Relaxed point defects in Fe4Co3Si3 (R3m)

Each is one defect in a periodic cell, named by the atoms that it adds and removes. Nearby atoms may have rearranged, and its site needn't be the most stable one. Unless it was free, the lattice is the bulk crystal's, which may come from another functional.

One Fe vacancy (Co21Fe27Si21, net moment 75.1 μB), relaxed in r2SCAN:
69
Lattice="-1.9601 -5.6583 8.0423 -5.8803 -1.1317 -8.0423 3.9202 -4.5266 -8.0423" pbc="T T T"
Fe -1.96 -5.658 -13.699
Fe -1.96 -5.658 -11.269
Fe -1.967 -7.928 -10.458
Fe -3.922 -4.518 -10.458
Fe 0.009 -4.529 -10.458
Si -3.921 -6.791 -9.673
Si 0.001 -6.79 -9.673
Si -1.96 -3.394 -9.673
Co -3.922 -9.048 -8.819
Co -1.96 -5.658 -8.829
Co 1.957 -5.663 -8.819
Co -3.914 -2.264 -8.819
Fe -1.961 -7.92 -8.037
Fe -3.918 -4.527 -8.037
Fe -0.001 -4.528 -8.037
Co -3.921 -6.789 -7.21
Co 0 -6.791 -7.21
Co -1.959 -3.395 -7.21
Si -3.929 -9.053 -6.452
Si -1.96 -5.658 -6.456
Si 1.964 -5.666 -6.452
Si -3.915 -2.256 -6.452
Fe -1.972 -7.919 -5.626
Fe -3.912 -4.518 -5.626
Fe 0.004 -4.539 -5.626
Si -1.971 -10.179 -4.783
Si -3.927 -6.787 -4.778
Si 0.001 -6.797 -4.778
Si -5.87 -3.389 -4.783
Si -1.954 -3.391 -4.778
Si 1.96 -3.407 -4.783
Co -3.952 -9.039 -4.064
Co -0.018 -9.047 -4.08
Co -1.96 -5.658 -4.074
Co 1.963 -5.693 -4.064
Co -5.866 -5.646 -4.08
Co 0.003 -2.282 -4.08
Co -3.891 -2.243 -4.064
Fe 1.958 -8.024 -3.179
Fe -5.968 -7.869 -3.179
Fe -1.973 -7.92 -3.214
Fe -3.912 -4.516 -3.214
Fe 0.005 -4.539 -3.214
Fe -1.87 -1.082 -3.179
Fe -3.933 -6.787 -2.408
Fe 0.004 -6.803 -2.408
Fe -1.951 -3.385 -2.408
Si 0.017 -9.067 -1.632
Si -5.9 -5.667 -1.632
Si -1.96 -5.658 -1.626
Si 0.003 -2.242 -1.632
Co -1.956 -7.925 -0.783
Co -3.925 -4.529 -0.783
Co 0.001 -4.521 -0.783
Fe -3.917 -6.788 0.016
Fe -0.003 -6.788 0.016
Fe -1.96 -3.399 0.016
Co 0.006 -9.061 0.828
Co -5.891 -5.66 0.828
Co -1.96 -5.658 0.845
Co 0.004 -2.254 0.828
Si -1.955 -7.925 1.588
Si -3.925 -4.53 1.588
Si 0 -4.521 1.588
Fe -3.914 -6.786 2.428
Fe -0.007 -6.787 2.428
Fe -1.959 -3.402 2.428
Si -1.96 -5.658 3.317
Fe -1.96 -5.658 7.938
